Relaxed point defects in Sr2HoNbO6 (I4/m)

Each is one defect in a periodic cell, named by the atoms that it adds and removes. Nearby atoms may have rearranged, and its site needn't be the most stable one. Unless it was free, the lattice is the bulk crystal's, which may come from another functional.

Nb in place of one O atom (Ho6Nb7O35Sr12, charge +1), loosely relaxed in r2SCAN:
60
Lattice="2.8905 -8.6716 -4.1979 8.6716 -2.8905 4.1979 -2.8905 -8.6716 4.1979" pbc="T T T"
Sr 5.724 -8.74 -2.146
Sr 2.739 -5.635 -1.997
Nb 1.986 -10.119 -1.612
O 3.784 -10.452 -0.517
O 4.584 -13.469 -0.299
O 1.775 -12.857 -0.175
O 7.56 -12.729 -0.227
O 9.678 -10.34 -0.167
O 4.698 -7.582 -0.167
O 1.264 -4.032 -0.193
Ho 5.658 -11.525 -0.069
Nb 2.887 -8.452 0.002
O 3.993 -4.588 0.04
Nb 2.877 -14.539 0.069
O 6.907 -9.719 0.141
O 1.915 -6.777 0.256
O 1.291 -9.831 0.373
O 1.219 -15.548 0.5
Sr 8.237 -11.264 1.773
O 2.943 -2.884 1.921
O 3.211 -14.205 1.985
Sr 2.814 -11.451 1.962
O 3.304 -8.754 2.045
O 8.729 -8.653 1.955
Sr 0.449 -3.692 2.02
Sr 5.77 -14.342 2.134
O 8.574 -13.819 2.072
O 0.043 -11.735 2.136
Sr -0.082 -8.661 2.068
Sr 5.793 -8.563 2.143
Sr 3.204 -5.769 2.145
O 5.445 -17.409 2.162
O 5.591 -11.667 2.156
O -0.277 -6.082 2.206
Sr 8.642 -5.747 2.181
O 5.928 -5.789 2.286
O 7.465 -16.31 3.944
O 7.448 -10.551 3.979
O 1.716 -10.494 4.028
Nb 5.74 -17.281 4.103
Nb 0.034 -11.542 4.114
O -1.06 -9.883 4.106
Ho 8.643 -8.783 4.144
O 1.003 -7.547 4.137
Ho 8.658 -20.139 4.215
O 4.817 -15.546 4.249
Ho 8.595 -14.462 4.201
Ho 2.945 -14.405 4.164
Nb 5.712 -11.553 4.215
Ho 2.915 -8.654 4.167
O 6.737 -13.272 4.342
O 4.007 -12.484 4.321
O 4.802 -9.788 4.336
Nb 5.812 -5.697 4.307
O 6.912 -7.369 4.387
O 4.198 -6.8 4.463
O 7.62 -4.691 4.62
Sr 2.768 -11.456 6.216
O 5.922 -11.457 6.246
Sr 5.866 -8.749 6.321

Nb in place of one O atom (Ho6Nb7O35Sr12, charge -1, atomic moments summing to 1.8 μB), loosely relaxed in r2SCAN:
60
Lattice="2.8905 -8.6716 -4.1979 8.6716 -2.8905 4.1979 -2.8905 -8.6716 4.1979" pbc="T T T"
Sr 2.72 -11.618 -2.057
Sr 5.949 -8.724 -1.965
O 4.628 -13.413 -0.272
O 3.947 -10.334 -0.282
Nb 2.837 -8.629 -0.23
Ho 5.786 -11.577 -0.062
O 9.803 -10.485 -0.092
O 4.639 -7.635 -0.111
O 1.269 -15.52 0.012
Nb 2.964 -14.507 -0.042
O 7.641 -12.824 -0.012
O 1.861 -6.839 -0.046
Ho 0.081 -0.098 0.044
O 1.855 -12.786 0.081
Ho -0.012 -11.618 0.056
Nb 8.721 -8.758 0.058
Ho -0.027 -5.746 0.05
O 4.004 -4.559 0.07
Nb 2.911 -2.881 0.062
O 1.193 -9.808 0.208
O 6.982 -9.746 0.187
O 1.228 -3.905 0.349
Sr 5.67 -14.536 2.025
O 8.797 -14.47 2.029
O 3.076 -14.198 2.014
Sr 0.557 -14.092 2.008
Sr 3.034 -11.455 1.982
O 2.874 -8.446 1.971
Sr 2.958 -5.897 2.007
O 3.292 -2.666 2.004
Nb 10.076 -10.14 2.051
Sr 5.755 -8.646 2.064
O 8.61 -8.361 2.084
O 5.781 -17.605 2.159
O -0.29 -11.677 2.245
O 5.607 -11.724 2.155
Sr 0.127 -8.702 2.159
O 5.764 -6.053 2.201
O 0.02 -6.007 2.209
Sr 5.8 -2.892 2.163
Sr 8.221 -12.093 2.303
O 1.692 -10.513 3.815
O 4.769 -15.661 4.039
O 7.545 -4.871 4.028
O 7.541 -16.369 4.129
O 6.813 -13.301 4.076
O 4.75 -9.892 4.065
Ho 2.959 -14.489 4.211
O 7.479 -10.564 4.176
Ho 2.91 -8.713 4.153
Nb 5.801 -5.864 4.186
Nb 5.76 -11.571 4.253
O -0.93 -9.8 4.343
O 4.061 -6.84 4.296
O 6.738 -7.604 4.356
O 1.108 -7.474 4.435
O 4.104 -12.633 4.475
Sr 5.796 -14.518 6.186
O 5.879 -11.474 6.232
Sr 5.714 -8.795 6.345

Nb in place of one O atom (Ho6Nb7O35Sr12, charge -3), loosely relaxed in r2SCAN:
60
Lattice="2.8905 -8.6716 -4.1979 8.6716 -2.8905 4.1979 -2.8905 -8.6716 4.1979" pbc="T T T"
Ho 2.955 -8.737 -4.106
Sr 2.798 -11.632 -2.062
Sr 5.899 -8.7 -2
Nb 2.784 -8.634 -0.345
O 1.283 -15.516 -0.173
O 3.947 -10.4 -0.218
O 1.952 -6.745 -0.154
O 4.7 -13.446 -0.095
O 9.799 -10.451 -0.09
O 4.622 -7.638 -0.126
Nb 3.004 -14.517 -0.045
O 7.69 -12.789 0.003
Ho 5.812 -11.563 -0.029
Ho 5.832 -5.827 0.014
O 1.898 -12.787 0.132
Ho 0.009 -11.633 0.05
O 6.929 -9.68 0.116
Nb 8.689 -8.732 0.07
O 3.985 -4.582 0.073
Nb 2.9 -2.9 0.051
O 1.173 -9.782 0.204
O 1.186 -3.881 0.226
O 3.085 -14.472 2
O 8.842 -14.516 2.039
Sr 0.608 -14.085 1.967
Sr 3.058 -11.373 1.981
Nb 10.06 -10.088 2.024
Sr 5.695 -8.659 2.034
O 2.956 -8.509 1.977
Sr 2.956 -5.928 2.014
O 3.239 -2.731 2.015
O 5.71 -17.54 2.15
Sr 5.711 -14.596 2.113
O 8.569 -8.388 2.095
O -0.25 -11.662 2.219
O 5.683 -11.562 2.181
Sr 0.115 -8.753 2.21
O 5.751 -5.99 2.202
O 0.215 -5.843 2.185
Sr 8.211 -12.135 2.375
O 1.691 -10.512 3.851
O 7.5 -16.313 4.019
O 6.81 -13.323 4.11
O 7.567 -4.893 4.113
O 4.782 -15.589 4.159
O 3.996 -12.565 4.238
O 4.754 -9.849 4.175
Ho 2.922 -8.701 4.153
Ho 8.633 -8.685 4.24
Nb 5.83 -5.84 4.206
Nb 5.736 -11.589 4.282
O -0.95 -9.815 4.319
O 1.069 -7.553 4.273
O 6.749 -7.611 4.302
O 4.066 -6.826 4.332
O 7.457 -10.575 4.442
Sr 5.825 -14.511 6.269
O 5.659 -11.696 6.273
Sr 2.921 -11.541 6.309
Sr 5.69 -8.788 6.295

Nb in place of one O atom (Ho6Nb7O35Sr12, charge +2, atomic moments summing to 0.9 μB), loosely relaxed in r2SCAN:
60
Lattice="2.8905 -8.6716 -4.1979 8.6716 -2.8905 4.1979 -2.8905 -8.6716 4.1979" pbc="T T T"
Sr 2.744 -5.633 -2.028
Nb 1.94 -10.036 -1.627
O 3.789 -10.32 -0.719
O 4.535 -13.408 -0.29
O 1.742 -12.889 -0.187
O 7.514 -12.745 -0.208
O 1.273 -4.068 -0.193
Ho 5.625 -11.491 -0.084
O 9.678 -10.343 -0.136
O 4.723 -7.612 -0.081
O 4.002 -4.595 0.021
Nb 2.869 -14.537 0.069
O 6.906 -9.724 0.123
Nb 2.932 -8.443 0.109
O 1.947 -6.82 0.229
O 1.272 -9.792 0.349
O 1.238 -15.592 0.505
Sr 8.214 -11.252 1.748
O 2.939 -2.939 1.925
Sr 2.867 -17.399 2.04
O 3.188 -14.214 1.99
O 3.318 -8.894 2.03
O 8.681 -8.644 1.956
Sr 0.391 -3.684 1.985
Sr 5.76 -14.306 2.108
O 8.612 -13.803 2.085
O 0.055 -11.73 2.144
O 5.584 -11.639 2.144
Sr 2.791 -11.526 2.052
Sr -0.108 -8.675 2.09
O 5.472 -17.449 2.156
Sr 5.831 -8.587 2.17
O -0.254 -6.087 2.193
Sr 8.659 -5.788 2.162
Sr 3.201 -5.665 2.181
O 5.956 -5.763 2.299
O 7.471 -16.317 3.988
O 7.459 -10.568 3.968
Nb 5.747 -17.278 4.095
Nb 0.028 -11.553 4.126
O 1.701 -10.489 4.061
O -1.074 -9.901 4.131
Ho 8.646 -8.802 4.144
O 1.045 -7.521 4.126
Ho 8.653 -20.153 4.185
O 4.822 -15.55 4.206
Ho 8.59 -14.455 4.208
Ho 2.957 -14.405 4.176
Nb 5.712 -11.548 4.21
Ho 2.925 -8.663 4.178
O 6.726 -13.27 4.339
O 3.997 -12.473 4.296
O 4.825 -9.774 4.33
Nb 5.817 -5.7 4.298
O 6.93 -7.359 4.402
O 4.208 -6.8 4.451
O 7.62 -4.694 4.65
Sr 2.772 -11.459 6.231
O 5.91 -11.438 6.24
Sr 5.868 -8.74 6.332

Nb in place of one O atom (Ho6Nb7O35Sr12, charge -2, atomic moments summing to 0.9 μB), loosely relaxed in r2SCAN:
60
Lattice="2.8905 -8.6716 -4.1979 8.6716 -2.8905 4.1979 -2.8905 -8.6716 4.1979" pbc="T T T"
Sr 2.75 -11.589 -2.077
Sr 5.939 -8.746 -1.939
O 4.658 -13.424 -0.254
O 3.935 -10.343 -0.233
Nb 2.778 -8.614 -0.246
O 1.275 -15.497 -0.074
O 9.774 -10.514 -0.081
O 4.639 -7.643 -0.118
O 1.976 -6.746 -0.093
Nb 2.984 -14.504 -0.05
O 1.873 -12.779 0.046
O 7.641 -12.83 -0.017
Ho -0.009 -11.619 0.044
Ho 5.779 -11.575 -0.048
Ho -0.004 -5.796 0.037
Nb 8.732 -8.776 0.066
O 4.003 -4.549 0.068
Nb 2.899 -2.89 0.053
Ho 0.087 -0.054 0.056
O 1.173 -9.802 0.241
O 6.97 -9.75 0.212
O 1.213 -3.895 0.319
O 8.832 -14.436 2.027
O 3.08 -14.197 2.008
Sr 0.575 -14.083 1.976
Sr 3.03 -11.446 1.974
Nb 10.096 -10.133 2.046
Sr 5.72 -8.621 2.038
O 2.868 -8.424 2.01
Sr 2.971 -5.898 2.02
O 3.268 -2.683 2.005
Sr 5.683 -14.544 2.059
O 8.633 -8.349 2.078
O 5.762 -17.656 2.16
O -0.302 -11.694 2.231
O 5.601 -11.732 2.158
Sr 0.129 -8.705 2.197
O 0.149 -6.038 2.197
O 5.748 -6.037 2.203
Sr 5.813 -2.909 2.167
Sr 8.192 -12.065 2.327
O 1.672 -10.506 3.796
O 7.518 -16.342 4.016
O 4.747 -15.679 4.049
O 4.745 -9.89 4.034
O 7.552 -4.862 4.031
O 6.802 -13.316 4.103
Ho 2.944 -14.498 4.201
Ho 2.903 -8.715 4.169
Nb 5.824 -5.851 4.2
Nb 5.747 -11.582 4.255
O 7.466 -10.572 4.285
O -0.939 -9.802 4.331
O 6.777 -7.599 4.343
O 4.092 -6.867 4.361
O 4.08 -12.643 4.461
O 1.097 -7.484 4.481
Sr 5.78 -14.514 6.203
O 5.781 -11.498 6.242
Sr 5.704 -8.809 6.284

Nb in place of one Sr atom (Ho6Nb7O36Sr11, charge +3), loosely relaxed in r2SCAN:
60
Lattice="2.8905 -8.6716 -4.1979 8.6716 -2.8905 4.1979 -2.8905 -8.6716 4.1979" pbc="T T T"
Ho 2.841 -8.62 -4.104
Sr 2.721 -11.716 -2.219
O 3.105 -9.205 -1.951
O 1.917 -6.687 -1.019
O 3.948 -4.809 -0.465
O 4.643 -13.456 -0.358
O 6.896 -9.693 -0.241
Nb 3.033 -14.375 0.01
O 1.848 -12.798 0.049
Ho 5.806 -11.605 -0.016
Ho 0.02 -11.531 0.017
O 1.14 -9.633 -0.013
Nb 2.98 -8.85 -0.014
Nb 8.559 -8.731 0.021
O 4.557 -7.646 -0.009
O 7.659 -12.715 0.079
O 9.659 -10.377 0.075
O 1.233 -4.004 0.058
O 3.954 -10.395 0.424
O 1.047 -15.337 1.031
O 2.57 -8.252 1.876
Sr 3.083 -5.773 1.924
O 3.111 -3.083 1.922
O 8.631 -14.56 2.026
O 3.39 -14.225 1.97
O 8.191 -8.714 1.965
Sr -0.067 -8.605 2.048
Sr 2.77 -17.258 2.057
Sr 5.903 -14.431 2.108
Nb 0.028 -14.157 2.131
Sr 8.632 -11.538 2.132
Sr 5.732 -8.683 2.112
Sr 8.65 -5.829 2.105
O 6.008 -17.227 2.21
O 0.065 -11.857 2.201
O 5.832 -11.741 2.214
O -0.279 -5.978 2.234
O 5.704 -5.765 2.151
Sr 2.932 -11.7 2.283
O 4.663 -9.863 4.032
O 4.903 -15.574 4.141
Ho 3.016 -14.507 4.143
O -1.044 -9.895 4.081
Ho 8.637 -8.694 4.129
Ho 2.808 -8.609 4.146
O 4.064 -6.804 4.119
O 7.477 -4.687 4.149
Nb 5.782 -11.564 4.237
Nb -0.021 -11.498 4.198
O 1.717 -10.557 4.151
O 7.49 -10.535 4.16
O 0.809 -7.568 4.24
O 6.876 -7.424 4.197
Nb 5.752 -5.753 4.155
O 6.838 -13.26 4.385
O 4.091 -12.599 4.409
O 7.551 -16.403 4.858
Sr 5.722 -8.654 6.107
Sr 2.926 -11.513 6.343
O 5.834 -11.257 6.276

Nb in place of one Sr atom (Ho6Nb7O36Sr11, charge +2, atomic moments summing to 0.9 μB), loosely relaxed in r2SCAN:
60
Lattice="2.8905 -8.6716 -4.1979 8.6716 -2.8905 4.1979 -2.8905 -8.6716 4.1979" pbc="T T T"
Ho 2.884 -8.582 -4.084
Sr 2.72 -11.671 -2.094
Sr 5.791 -8.644 -2.056
O 3.163 -9.187 -1.962
O 1.99 -6.766 -0.913
O 4.539 -13.403 -0.375
O 3.956 -4.705 -0.415
Nb 2.915 -14.439 0.033
O 7.594 -12.777 -0.034
Ho -0.016 -11.572 0.036
Ho 5.785 -11.576 -0.003
O 1.168 -9.668 -0.013
O 6.957 -9.701 0.036
Nb 2.974 -8.766 -0.03
O 4.621 -7.652 -0.002
Ho 0.026 -5.799 -0.027
Nb 2.855 -2.867 -0.002
O 1.844 -12.748 0.112
Nb 8.678 -8.683 0.051
O 9.635 -10.45 0.162
O 3.958 -10.332 0.415
O 1.34 -4.109 0.468
O 1.099 -15.355 0.85
O 2.532 -8.143 1.839
O 3.193 -2.738 1.939
O 8.59 -14.466 2.04
Sr 5.864 -14.439 2.029
O 3.381 -14.227 1.974
Sr -0.068 -8.619 2.03
O 8.4 -8.396 2.002
Sr 3.063 -5.706 1.984
Nb -0.003 -14.172 2.134
Sr 8.604 -11.65 2.106
Sr 5.848 -8.636 2.107
Sr 8.621 -5.772 2.109
O 5.874 -17.446 2.169
O -0.35 -12.085 2.193
O 5.798 -11.855 2.211
Sr 3.032 -11.731 2.229
O 5.767 -5.885 2.163
O -0.365 -6.05 2.269
O 1.628 -10.537 3.859
O -1.147 -10.006 3.901
O 4.649 -9.882 3.936
O 4.884 -15.593 4.027
Ho 2.985 -14.484 4.121
O 7.482 -10.498 4.052
Ho 2.804 -8.637 4.081
Nb 5.777 -11.541 4.241
O 4.08 -6.856 4.166
Nb 5.783 -5.775 4.155
O 7.447 -4.669 4.173
O 0.837 -7.584 4.267
O 6.915 -7.424 4.282
O 7.668 -16.54 4.433
O 6.87 -13.2 4.45
O 4.099 -12.598 4.459
Sr 5.689 -8.621 6.157
O 5.802 -11.178 6.253
Sr 2.948 -11.456 6.39

Nb in place of one Ho atom (Ho5Nb7O36Sr12, charge +2), loosely relaxed in r2SCAN:
60
Lattice="2.8905 -8.6716 -4.1979 8.6716 -2.8905 4.1979 -2.8905 -8.6716 4.1979" pbc="T T T"
Nb 2.892 -8.671 -4.196
Sr 2.869 -11.487 -2.157
O 3.032 -8.828 -2.166
Sr 5.695 -8.725 -2.111
O 1.759 -12.877 -0.318
O 7.606 -12.762 -0.294
O 1.859 -6.986 -0.271
O 1.174 -15.698 0.015
Nb 2.933 -14.454 0.005
O 4.585 -13.424 0.015
Ho 5.779 -11.543 -0.035
O 7.045 -9.763 0.023
O 1.202 -9.712 -0.047
Nb 2.882 -8.658 0.047
O 4.614 -7.657 -0.03
Ho 0.01 -5.79 0.015
Ho 5.782 -5.78 0.002
O 1.163 -3.914 0.014
Nb 2.897 -2.954 0.023
O 3.91 -10.369 0.165
O 9.931 -10.396 0.201
O 3.922 -4.575 0.273
Sr 0.011 -14.463 2.016
O 2.645 -14.214 1.991
O 8.476 -14.145 1.978
O 2.732 -8.464 1.992
O 8.53 -8.506 1.989
O 2.653 -2.633 1.985
Sr 5.84 -14.394 2.064
Sr 2.829 -11.587 2.126
Sr 8.697 -11.55 2.087
Sr -0.021 -8.683 2.114
Sr 5.848 -8.641 2.08
Sr 2.83 -5.837 2.135
O 6.02 -17.6 2.214
O 5.939 -11.769 2.207
O 0.143 -11.721 2.21
O 0.2 -6.088 2.22
O 6.031 -6.015 2.207
Sr 8.66 -5.769 2.184
O 4.749 -15.658 3.921
O 4.759 -9.864 4.03
O -1.259 -9.837 3.998
Nb 5.777 -17.277 4.177
O 7.511 -16.318 4.186
Ho 8.663 -14.442 4.184
O 4.058 -12.575 4.229
Nb 5.79 -11.575 4.153
O 1.627 -10.468 4.178
O 7.469 -10.52 4.245
Ho 2.894 -8.688 4.236
O 4.086 -6.806 4.182
Nb 5.74 -5.777 4.194
O 7.498 -4.533 4.185
O 6.811 -13.248 4.465
O 1.065 -7.471 4.493
O 6.909 -7.36 4.512
Sr 2.981 -11.509 6.311
O 5.642 -11.405 6.363
Sr 5.804 -8.744 6.357

Nb in place of one Ho atom (Ho5Nb7O36Sr12, charge +1, atomic moments summing to 0.9 μB), relaxed in r2SCAN:
60
Lattice="2.8905 -8.6716 -4.1979 8.6716 -2.8905 4.1979 -2.8905 -8.6716 4.1979" pbc="T T T"
Nb 2.891 -8.67 -4.197
Sr 2.89 -11.486 -2.15
O 3.044 -8.836 -2.092
Sr 5.695 -8.722 -2.106
O 1.768 -12.85 -0.319
O 7.599 -12.771 -0.305
O 1.866 -6.973 -0.274
O 1.207 -15.648 -0.008
Nb 2.894 -14.468 -0.003
O 4.579 -13.414 0.013
Ho 5.773 -11.555 -0.017
O 7.051 -9.764 0.005
O 1.182 -9.71 -0.022
Nb 2.884 -8.662 -0.005
O 4.632 -7.661 -0.006
Ho 0.017 -5.791 0.012
Ho 5.781 -5.78 0.001
O 1.155 -3.901 0.006
Nb 2.895 -2.954 0.028
O 3.916 -10.37 0.186
O 9.932 -10.404 0.212
O 3.919 -4.572 0.3
Sr 0.025 -14.476 2.003
Sr 5.832 -14.373 2.037
O 2.64 -14.192 2.003
O 8.438 -14.167 1.997
O 2.711 -8.466 1.988
O 8.523 -8.491 1.979
O 2.641 -2.62 1.988
Sr 2.843 -11.588 2.12
Sr 8.673 -11.563 2.09
Sr 0.001 -8.668 2.11
Sr 5.832 -8.642 2.082
O 6.033 -17.612 2.211
O 5.96 -11.766 2.211
O 0.149 -11.74 2.22
O 0.236 -6.067 2.202
O 6.033 -6.038 2.195
Sr 2.842 -5.858 2.163
Sr 8.648 -5.755 2.197
O 4.752 -15.661 3.897
O 4.755 -9.864 4.01
O -1.26 -9.829 3.987
Nb 5.778 -17.277 4.171
O 7.517 -16.331 4.194
Ho 8.657 -14.441 4.188
O 4.04 -12.571 4.206
Nb 5.789 -11.57 4.205
O 1.622 -10.468 4.194
O 7.491 -10.522 4.22
Ho 2.9 -8.676 4.217
O 4.094 -6.817 4.185
Nb 5.78 -5.763 4.202
O 7.466 -4.584 4.208
O 6.805 -13.26 4.469
O 1.073 -7.461 4.503
O 6.902 -7.385 4.513
Sr 2.978 -11.51 6.306
O 5.63 -11.397 6.291
Sr 5.784 -8.744 6.35

Na in place of one Sr atom (Ho6NaNb6O36Sr11, charge +1), loosely relaxed in r2SCAN:
60
Lattice="2.8905 -8.6716 -4.1979 8.6716 -2.8905 4.1979 -2.8905 -8.6716 4.1979" pbc="T T T"
Sr 2.95 -11.416 -2.111
Sr 5.691 -8.715 -2.128
O 3.086 -8.774 -1.996
Na 2.88 -5.747 -1.806
O 4.667 -13.534 -0.198
O 1.197 -9.777 -0.155
O 7.605 -12.767 -0.107
Nb 2.955 -14.343 -0.045
O 2.052 -12.616 -0.039
Ho 0.081 -11.646 0.027
Ho 5.758 -11.578 -0.018
O 9.523 -10.505 -0.011
O 6.918 -9.633 0.011
Nb 8.62 -8.773 0.021
Nb 2.886 -8.68 -0.001
O 1.856 -6.99 0.039
Ho 0.033 -5.794 -0.024
O 0.542 -14.999 0.106
O 4.597 -7.634 0.127
O 3.994 -4.525 0.105
O 1.182 -3.914 0.077
O 3.954 -10.37 0.196
O 2.915 -14.498 1.931
O 8.506 -14.506 1.998
Sr -0.017 -8.71 2.01
O 2.706 -8.707 2.028
O 8.78 -8.501 1.955
Sr 3.02 -5.849 1.984
Sr 5.782 -3.025 2.028
O 2.729 -2.688 2.023
Sr 5.826 -14.451 2.093
Sr 8.611 -11.709 2.079
Sr 5.722 -8.677 2.141
O 6.027 -17.166 2.25
O 5.865 -11.8 2.162
O 0.129 -11.461 2.215
Sr 2.867 -11.462 2.222
O -0.274 -5.988 2.21
O 5.888 -5.756 2.158
Sr 8.631 -5.785 2.175
O 7.463 -10.513 4.025
O 4.666 -9.915 4.037
Ho 2.937 -14.494 4.13
O -1.099 -9.805 4.089
O 6.84 -7.474 4.125
O 4.082 -6.847 4.062
Ho 8.613 -20.15 4.211
O 4.933 -15.577 4.169
O 4.089 -12.625 4.176
Nb 5.796 -11.61 4.176
Nb -0.017 -11.537 4.197
Ho 2.795 -8.637 4.222
O 0.807 -7.561 4.202
Nb 5.77 -5.789 4.173
O 8.157 -16.795 4.291
O 6.865 -13.316 4.323
O 7.457 -4.671 4.279
O 1.692 -10.492 4.381
Sr 5.761 -8.71 6.061
O 5.78 -11.412 6.184

Na in place of one Sr atom (Ho6NaNb6O36Sr11, charge +3), loosely relaxed in r2SCAN:
60
Lattice="2.8905 -8.6716 -4.1979 8.6716 -2.8905 4.1979 -2.8905 -8.6716 4.1979" pbc="T T T"
Sr 2.888 -11.518 -2.031
O 3.183 -8.9 -2.003
Na 3.161 -6.011 -1.889
O 1.83 -7.023 -0.203
O 4.659 -13.406 -0.141
Ho 0.047 -11.507 -0.051
O 6.859 -9.63 -0.144
Ho 0.056 -5.737 -0.055
Ho 0.019 -17.318 0.017
O 1.253 -15.502 -0.016
Nb 2.905 -14.382 -0.008
O 1.913 -12.683 0.035
O 7.69 -12.673 0.003
Ho 5.798 -11.569 0.044
O 1.214 -9.725 0
Nb 8.53 -8.771 0.03
Nb 2.939 -8.663 -0.009
O 4.612 -7.56 0.02
O 3.911 -4.484 -0.05
O 9.658 -10.4 0.12
O 1.19 -3.868 0.125
O 3.968 -10.364 0.221
Nb 2.867 -2.843 0.154
O -0.873 -12.85 1.526
Sr 5.775 -14.467 2.038
O 3.057 -14.373 2
O 8.336 -8.717 1.983
O 2.826 -8.446 1.986
Sr 2.866 -5.872 2.033
O 2.864 -2.516 1.994
Sr 2.828 -17.158 2.134
O 8.488 -14.517 2.056
Sr 3.054 -11.601 2.14
Sr 5.744 -8.615 2.114
Sr 0.116 -8.519 2.093
O 6.041 -17.329 2.241
O 5.902 -11.704 2.227
Sr 8.67 -11.507 2.178
O 0.087 -5.849 2.181
O 5.854 -5.707 2.21
Sr 8.59 -5.744 2.218
Sr 5.888 -2.915 2.168
O -1.137 -10.053 3.587
O 1.564 -10.462 3.79
O 4.749 -9.838 4.022
O 4.856 -15.582 4.142
O 4.055 -6.8 4.107
Ho 2.925 -14.394 4.199
O 4.068 -12.542 4.246
Ho 2.892 -8.687 4.2
O 6.838 -7.43 4.237
Nb 5.736 -5.768 4.206
Nb 5.803 -11.578 4.254
O 7.463 -10.459 4.31
O 1.053 -7.484 4.313
O 7.463 -4.713 4.325
O 7.599 -16.407 4.485
O 6.882 -13.226 4.453
O 5.54 -11.354 6.226
Sr 5.831 -8.735 6.192

Na in place of one Sr atom (Ho6NaNb6O36Sr11, charge +2, atomic moments summing to 0.8 μB), loosely relaxed in r2SCAN:
60
Lattice="2.8905 -8.6716 -4.1979 8.6716 -2.8905 4.1979 -2.8905 -8.6716 4.1979" pbc="T T T"
Sr 2.936 -11.437 -2.112
Sr 5.658 -8.711 -2.145
O 3.086 -8.721 -2.012
Na 2.943 -5.711 -1.638
O 4.712 -13.569 -0.155
O 1.186 -9.741 -0.177
O 7.609 -12.769 -0.125
Nb 2.995 -14.338 -0.032
O 2.065 -12.613 -0.047
Ho 0.118 -11.571 0.023
Ho 5.75 -11.576 -0.021
Ho 11.475 -11.553 -0.008
O 9.52 -10.506 -0.004
O 6.878 -9.609 -0.009
Nb 8.575 -8.786 0.005
Nb 2.898 -8.667 0.007
O 1.853 -6.98 0.041
Ho 0.045 -5.792 -0.03
Nb 2.868 -2.865 0.018
O 0.506 -14.935 0.148
O 4.59 -7.618 0.131
O 1.191 -3.931 0.09
O 3.946 -10.36 0.215
O 4.016 -4.504 0.152
O 2.78 -14.508 1.925
O 8.843 -8.501 1.927
O 8.513 -14.564 2.007
Sr -0.025 -8.686 2.002
O 2.666 -8.691 2.024
Sr 3.03 -5.85 1.989
O 2.68 -2.686 2.03
Sr 5.877 -14.452 2.095
Sr 8.618 -11.664 2.074
Sr 5.706 -8.673 2.137
O 5.912 -11.808 2.157
O 0.136 -11.561 2.209
Sr 2.846 -11.467 2.235
O -0.336 -5.994 2.244
O 5.913 -5.766 2.155
Sr 8.651 -5.816 2.173
O 6.111 -17.173 2.266
O 7.443 -10.484 4.038
O 4.638 -9.936 3.991
O -1.106 -9.814 4.031
O 4.941 -15.581 4.138
Ho 2.946 -14.496 4.13
O 4.099 -12.637 4.147
O 6.866 -7.461 4.099
O 4.104 -6.879 4.063
Nb 5.796 -11.622 4.156
Ho 2.778 -8.64 4.21
O 0.796 -7.557 4.228
Nb 5.766 -5.785 4.153
O 8.207 -16.863 4.344
O 7.465 -4.701 4.293
O 6.874 -13.308 4.362
O 1.663 -10.474 4.408
Sr 5.748 -8.716 5.906
Sr 2.91 -11.684 6.204
O 5.745 -11.368 6.18

Na in place of one Sr atom (Ho6NaNb6O36Sr11, charge -1), loosely relaxed in r2SCAN:
60
Lattice="2.8905 -8.6716 -4.1979 8.6716 -2.8905 4.1979 -2.8905 -8.6716 4.1979" pbc="T T T"
Ho 2.885 -8.645 -4.18
Sr 2.87 -11.585 -2.241
Sr 5.705 -8.762 -2.125
O 3.046 -9.065 -1.999
O 1.833 -12.785 -0.349
O 7.599 -12.799 -0.296
O 1.881 -6.972 -0.337
O 4.625 -13.434 -0.061
O 6.96 -9.74 -0.112
O 4.604 -7.653 -0.079
O 1.173 -3.925 -0.081
Nb 2.882 -14.441 0.025
Ho 0.018 -11.582 0.035
Ho 5.745 -11.571 -0.028
O 1.173 -9.706 0.028
Nb 2.868 -8.651 -0.042
Nb 8.678 -8.689 -0.001
Ho 0.031 -5.804 -0.043
Ho 5.736 -5.791 -0.025
Nb 2.883 -2.914 -0.016
O 1.211 -15.492 0.09
O 9.674 -10.4 0.243
O 3.994 -10.297 0.4
O 4.002 -4.497 0.424
Sr 5.761 -8.705 1.942
Na 0 -14.349 2.012
O 8.501 -14.188 2
O 2.872 -14.094 1.997
O 8.348 -8.488 1.978
O 2.673 -8.388 1.991
O 2.576 -2.655 1.993
Sr 5.768 -14.43 2.057
Sr 8.622 -11.626 2.126
Sr 0.027 -8.638 2.076
Sr 8.568 -5.878 2.064
O 6.043 -17.567 2.192
O 5.989 -11.854 2.205
O 0.287 -11.771 2.221
Sr 2.89 -11.544 2.206
O 0.208 -6.051 2.188
O 5.939 -6.146 2.197
Sr 2.854 -5.835 2.153
O 4.69 -9.936 3.829
O 4.712 -15.666 3.939
O -1.046 -9.856 3.947
O 7.466 -4.714 4.071
O 7.458 -16.289 4.215
Nb 5.793 -11.56 4.216
O 7.506 -10.533 4.173
Ho 2.891 -8.672 4.199
O 4.086 -6.838 4.242
Nb 5.778 -5.797 4.177
O 4.112 -12.642 4.327
O 1.693 -10.493 4.257
O 6.862 -13.237 4.518
O 1.071 -7.453 4.492
O 6.914 -7.41 4.573
O 5.644 -11.209 6.202
Sr 2.924 -11.501 6.294
Sr 5.788 -8.66 6.393
